Relaxed surfaces of Bi3PtO7 (C2221)

Miller indices refer to the conventional cell with roughly a = 7.8 Å, b = 10.7 Å, c = 7.6 Å. A slab's termination, or an adsorbate's site, needn't be the most stable one. Unless it was free, the lattice is the bulk crystal's, which may come from another functional.

A (011) slab (18 Bi, 42 O and 6 Pt atoms), relaxed in RPBE with the first 22 atoms held:
66
Lattice="7.9336 0 0 0 13.2807 0 0 0 23.0141" pbc="T T F"
O 3.967 9.399 10.355
O 5.432 12.082 10.54
O 2.403 12.045 10.587
O 3.967 2.07 10.839
O 0 8.79 10.783
O 1.564 5.633 10.911
O 6.469 5.69 10.893
Bi 2.098 7.871 11.377
Bi 5.835 7.921 11.448
Pt 0.009 4.442 11.507
Bi 3.746 4.442 11.507
Bi 0.221 11.082 11.507
Pt 3.958 11.082 11.507
Bi 2.098 1.012 11.637
Bi 5.835 0.962 11.566
O 1.564 3.25 12.103
O 6.469 3.194 12.122
O 0 0.093 12.231
O 3.967 6.813 12.175
O 2.403 10.119 12.427
O 5.432 10.082 12.474
O 3.967 12.765 12.659
O 7.827 0.5 7.353
O 1.389 3.075 7.501
O 6.291 3.08 7.561
O 2.474 10.242 7.659
O 5.374 10.18 7.699
O 4.026 0.021 7.964
O 7.905 6.645 8.081
Bi 5.97 12.252 8.347
Bi 1.819 12.522 8.32
Pt 7.836 2.139 8.427
Bi 4.338 2.242 8.41
Bi 1.713 5.074 8.427
Bi 0.307 8.805 8.428
Pt 3.877 9.171 8.434
Bi 6.046 5.613 8.644
O 2.308 7.941 8.905
O 5.32 7.732 8.976
O 0.044 11.356 9.126
O 3.835 4.54 9.167
O 6.283 1.236 9.374
O 1.377 1.154 9.461
O 7.931 3.954 9.528
O 7.931 4.929 13.487
O 6.283 7.647 13.64
O 1.377 7.729 13.553
O 3.835 4.343 13.847
O 0.044 10.808 13.888
O 5.32 1.151 14.038
O 2.308 0.942 14.109
Bi 6.046 3.27 14.37
Bi 0.307 0.078 14.586
Bi 1.713 3.809 14.587
Bi 4.338 6.641 14.604
Pt 7.836 6.744 14.587
Pt 3.877 12.993 14.58
Bi 1.819 9.642 14.694
Bi 5.97 9.912 14.667
O 7.905 2.238 14.933
O 4.026 8.862 15.05
O 5.374 11.984 15.315
O 2.474 11.922 15.355
O 1.389 5.808 15.513
O 6.291 5.803 15.453
O 7.827 8.383 15.661

A (011) slab with H added as an adsorbate (18 Bi, 1 H, 42 O and 6 Pt atoms), relaxed in RPBE with the first 41 atoms held:
67
Lattice="7.9336 0 0 0 13.2807 0 0 0 23.0141" pbc="T T F"
O 7.827 0.5 6.103
O 1.389 3.075 6.251
O 6.291 3.08 6.311
O 2.474 10.242 6.409
O 5.374 10.18 6.449
O 4.026 0.021 6.714
O 7.905 6.645 6.831
Bi 5.97 12.252 7.097
Bi 1.819 12.522 7.07
Pt 7.836 2.139 7.177
Bi 4.338 2.242 7.16
Bi 1.713 5.074 7.177
Bi 0.307 8.805 7.178
Pt 3.877 9.171 7.184
Bi 6.046 5.613 7.394
O 5.32 7.732 7.726
O 2.308 7.941 7.655
O 3.835 4.54 7.917
O 0.044 11.356 7.876
O 6.283 1.236 8.124
O 1.377 1.154 8.211
O 7.931 3.954 8.278
O 3.967 9.399 9.105
O 2.403 12.045 9.337
O 5.432 12.082 9.29
O 0 8.79 9.533
O 3.967 2.07 9.589
O 6.469 5.69 9.643
O 1.564 5.633 9.661
Bi 2.098 7.871 10.127
Bi 5.835 7.921 10.198
Bi 5.835 0.962 10.316
Pt 0.009 4.442 10.257
Bi 3.746 4.442 10.257
Bi 0.221 11.082 10.257
Pt 3.958 11.082 10.257
Bi 2.098 1.012 10.387
O 1.564 3.25 10.853
O 6.469 3.194 10.872
O 3.967 6.813 10.925
O 0 0.093 10.981
O 5.472 10.117 11.246
O 2.398 10.16 11.225
O 3.93 12.757 11.334
O 0.045 4.945 12.265
O 1.665 7.644 12.359
O 6.543 7.744 12.376
O 3.781 4.277 12.576
O 0.036 10.814 12.642
O 5.287 1.191 12.733
O 2.264 0.962 12.852
Bi 6.007 3.263 13.09
Bi 0.249 0.053 13.309
Bi 1.709 3.642 13.261
Bi 3.705 6.677 13.301
Pt 0.147 6.789 13.344
Pt 3.894 13.02 13.291
Bi 6.018 9.82 13.414
Bi 1.881 9.804 13.464
O 7.815 2.195 13.674
O 3.874 8.862 13.802
O 5.411 12.012 13.948
O 2.503 11.933 14.11
O 1.722 5.829 14.207
O 6.593 5.902 14.434
O 0.233 8.423 14.445
H 6.861 6.013 15.363

A (011) slab with H added as an adsorbate (18 Bi, 1 H, 42 O and 6 Pt atoms), relaxed in RPBE with the first 41 atoms held:
67
Lattice="7.9336 0 0 0 13.2807 0 0 0 23.0141" pbc="T T F"
O 7.827 0.5 6.103
O 1.389 3.075 6.251
O 6.291 3.08 6.311
O 2.474 10.242 6.409
O 5.374 10.18 6.449
O 4.026 0.021 6.714
O 7.905 6.645 6.831
Bi 5.97 12.252 7.097
Bi 1.819 12.522 7.07
Pt 7.836 2.139 7.177
Bi 4.338 2.242 7.16
Bi 1.713 5.074 7.177
Bi 0.307 8.805 7.178
Pt 3.877 9.171 7.184
Bi 6.046 5.613 7.394
O 5.32 7.732 7.726
O 2.308 7.941 7.655
O 3.835 4.54 7.917
O 0.044 11.356 7.876
O 6.283 1.236 8.124
O 1.377 1.154 8.211
O 7.931 3.954 8.278
O 3.967 9.399 9.105
O 2.403 12.045 9.337
O 5.432 12.082 9.29
O 0 8.79 9.533
O 3.967 2.07 9.589
O 6.469 5.69 9.643
O 1.564 5.633 9.661
Bi 2.098 7.871 10.127
Bi 5.835 7.921 10.198
Bi 5.835 0.962 10.316
Pt 0.009 4.442 10.257
Bi 3.746 4.442 10.257
Bi 0.221 11.082 10.257
Pt 3.958 11.082 10.257
Bi 2.098 1.012 10.387
O 1.564 3.25 10.853
O 6.469 3.194 10.872
O 3.967 6.813 10.925
O 0 0.093 10.981
O 5.469 10.098 11.234
O 2.387 10.156 11.215
O 3.953 12.759 11.36
O 0.05 4.906 12.226
O 6.539 7.721 12.325
O 1.645 7.667 12.385
O 3.887 4.224 12.557
O 7.929 10.831 12.64
O 5.598 1.112 12.724
O 2.537 1.179 12.876
Bi 6.206 3.702 13.163
Bi 7.516 0.041 13.299
Bi 1.851 3.365 13.256
Bi 3.654 6.639 13.334
Pt 0.083 6.698 13.323
Pt 4.112 13.2 13.322
Bi 6.07 9.684 13.425
Bi 1.828 9.719 13.504
O 7.848 2.29 13.736
O 3.896 8.773 13.818
O 5.641 12.111 13.944
O 6.528 5.749 14.205
O 1.648 5.789 14.191
O 0.115 8.366 14.398
O 2.786 12.11 14.378
H 2.065 12.753 14.511

A (011) slab (18 Bi, 42 O and 6 Pt atoms), relaxed in RPBE with the first 41 atoms held:
66
Lattice="7.9336 0 0 0 13.2807 0 0 0 23.0141" pbc="T T F"
O 7.827 0.5 6.103
O 1.389 3.075 6.251
O 6.291 3.08 6.311
O 2.474 10.242 6.409
O 5.374 10.18 6.449
O 4.026 0.021 6.714
O 7.905 6.645 6.831
Bi 5.97 12.252 7.097
Bi 1.819 12.522 7.07
Pt 7.836 2.139 7.177
Bi 4.338 2.242 7.16
Bi 1.713 5.074 7.177
Bi 0.307 8.805 7.178
Pt 3.877 9.171 7.184
Bi 6.046 5.613 7.394
O 5.32 7.732 7.726
O 2.308 7.941 7.655
O 3.835 4.54 7.917
O 0.044 11.356 7.876
O 6.283 1.236 8.124
O 1.377 1.154 8.211
O 7.931 3.954 8.278
O 3.967 9.399 9.105
O 2.403 12.045 9.337
O 5.432 12.082 9.29
O 0 8.79 9.533
O 3.967 2.07 9.589
O 6.469 5.69 9.643
O 1.564 5.633 9.661
Bi 2.098 7.871 10.127
Bi 5.835 7.921 10.198
Bi 5.835 0.962 10.316
Pt 0.009 4.442 10.257
Bi 3.746 4.442 10.257
Bi 0.221 11.082 10.257
Pt 3.958 11.082 10.257
Bi 2.098 1.012 10.387
O 1.564 3.25 10.853
O 6.469 3.194 10.872
O 3.967 6.813 10.925
O 0 0.093 10.981
O 5.471 10.106 11.24
O 2.39 10.172 11.23
O 3.964 12.758 11.32
O 0.056 4.906 12.233
O 6.545 7.715 12.341
O 1.654 7.631 12.375
O 3.872 4.325 12.579
O 7.911 10.795 12.643
O 5.546 0.975 12.808
O 2.551 1.146 12.763
Bi 1.858 3.342 13.246
Bi 6.205 3.722 13.171
Bi 7.532 0.075 13.322
Bi 3.597 6.639 13.337
Pt 0.102 6.722 13.345
Pt 4 12.996 13.267
Bi 6.053 9.689 13.42
Bi 1.904 9.87 13.457
O 7.853 2.255 13.695
O 3.868 8.875 13.792
O 5.457 11.937 14.011
O 2.544 11.969 14.05
O 6.574 5.732 14.226
O 1.659 5.778 14.206
O 0.146 8.349 14.426

A (011) slab with OH added as an adsorbate (18 Bi, 1 H, 43 O and 6 Pt atoms), relaxed in RPBE with the first 41 atoms held:
68
Lattice="7.9336 0 0 0 13.2807 0 0 0 23.0141" pbc="T T F"
O 7.827 0.5 6.103
O 1.389 3.075 6.251
O 6.291 3.08 6.311
O 2.474 10.242 6.409
O 5.374 10.18 6.449
O 4.026 0.021 6.714
O 7.905 6.645 6.831
Bi 5.97 12.252 7.097
Bi 1.819 12.522 7.07
Pt 7.836 2.139 7.177
Bi 4.338 2.242 7.16
Bi 1.713 5.074 7.177
Bi 0.307 8.805 7.178
Pt 3.877 9.171 7.184
Bi 6.046 5.613 7.394
O 5.32 7.732 7.726
O 2.308 7.941 7.655
O 3.835 4.54 7.917
O 0.044 11.356 7.876
O 6.283 1.236 8.124
O 1.377 1.154 8.211
O 7.931 3.954 8.278
O 3.967 9.399 9.105
O 2.403 12.045 9.337
O 5.432 12.082 9.29
O 0 8.79 9.533
O 3.967 2.07 9.589
O 6.469 5.69 9.643
O 1.564 5.633 9.661
Bi 2.098 7.871 10.127
Bi 5.835 7.921 10.198
Bi 5.835 0.962 10.316
Pt 0.009 4.442 10.257
Bi 3.746 4.442 10.257
Bi 0.221 11.082 10.257
Pt 3.958 11.082 10.257
Bi 2.098 1.012 10.387
O 1.564 3.25 10.853
O 6.469 3.194 10.872
O 3.967 6.813 10.925
O 0 0.093 10.981
O 2.383 10.111 11.194
O 5.502 10.145 11.22
O 3.949 12.74 11.354
O 0.002 4.925 12.222
O 1.359 7.726 12.309
O 6.268 7.579 12.389
O 5.271 1.319 12.631
O 3.993 4.454 12.612
O 2.319 1.149 12.74
O 0.037 10.957 12.672
Bi 6.099 3.365 13.131
Bi 1.69 3.725 13.336
Bi 4.361 6.632 13.331
Pt 3.89 13.267 13.293
Pt 7.843 6.716 13.356
Bi 1.847 9.672 13.426
Bi 5.894 10.061 13.424
Bi 0.44 13.215 13.36
O 3.959 8.964 13.717
O 0.002 2.374 13.785
O 2.372 12.03 13.763
O 5.403 12.122 13.932
O 6.328 5.734 14.215
O 1.372 5.768 14.272
O 7.831 8.309 14.436
O 3.818 0.811 15.099
H 4.35 0.208 15.652

A (011) slab (18 Bi, 42 O and 6 Pt atoms), relaxed in RPBE with the first 41 atoms held:
66
Lattice="7.9336 0 0 0 13.2807 0 0 0 23.0141" pbc="T T F"
O 7.827 0.5 6.103
O 1.389 3.075 6.251
O 6.291 3.08 6.311
O 2.474 10.242 6.409
O 5.374 10.18 6.449
O 4.026 0.021 6.714
O 7.905 6.645 6.831
Bi 5.97 12.252 7.097
Bi 1.819 12.522 7.07
Pt 7.836 2.139 7.177
Bi 4.338 2.242 7.16
Bi 1.713 5.074 7.177
Bi 0.307 8.805 7.178
Pt 3.877 9.171 7.184
Bi 6.046 5.613 7.394
O 5.32 7.732 7.726
O 2.308 7.941 7.655
O 3.835 4.54 7.917
O 0.044 11.356 7.876
O 6.283 1.236 8.124
O 1.377 1.154 8.211
O 7.931 3.954 8.278
O 3.967 9.399 9.105
O 2.403 12.045 9.337
O 5.432 12.082 9.29
O 0 8.79 9.533
O 3.967 2.07 9.589
O 6.469 5.69 9.643
O 1.564 5.633 9.661
Bi 2.098 7.871 10.127
Bi 5.835 7.921 10.198
Bi 5.835 0.962 10.316
Pt 0.009 4.442 10.257
Bi 3.746 4.442 10.257
Bi 0.221 11.082 10.257
Pt 3.958 11.082 10.257
Bi 2.098 1.012 10.387
O 1.564 3.25 10.853
O 6.469 3.194 10.872
O 3.967 6.813 10.925
O 0 0.093 10.981
O 2.407 10.143 11.227
O 5.494 10.146 11.232
O 3.968 12.753 11.32
O 7.933 4.923 12.238
O 1.384 7.724 12.314
O 6.285 7.643 12.393
O 3.835 4.356 12.6
O 5.296 1.158 12.719
O 0.058 10.811 12.651
O 2.305 0.913 12.818
Bi 6.058 3.276 13.115
Bi 0.306 0.064 13.328
Bi 1.719 3.807 13.338
Bi 4.342 6.639 13.35
Pt 7.84 6.739 13.342
Pt 3.888 12.979 13.27
Bi 5.986 9.919 13.42
Bi 1.839 9.641 13.452
O 7.901 2.226 13.68
O 4.028 8.874 13.781
O 5.403 12.007 14.014
O 2.513 11.909 14.089
O 6.296 5.785 14.196
O 1.393 5.795 14.266
O 7.832 8.367 14.421
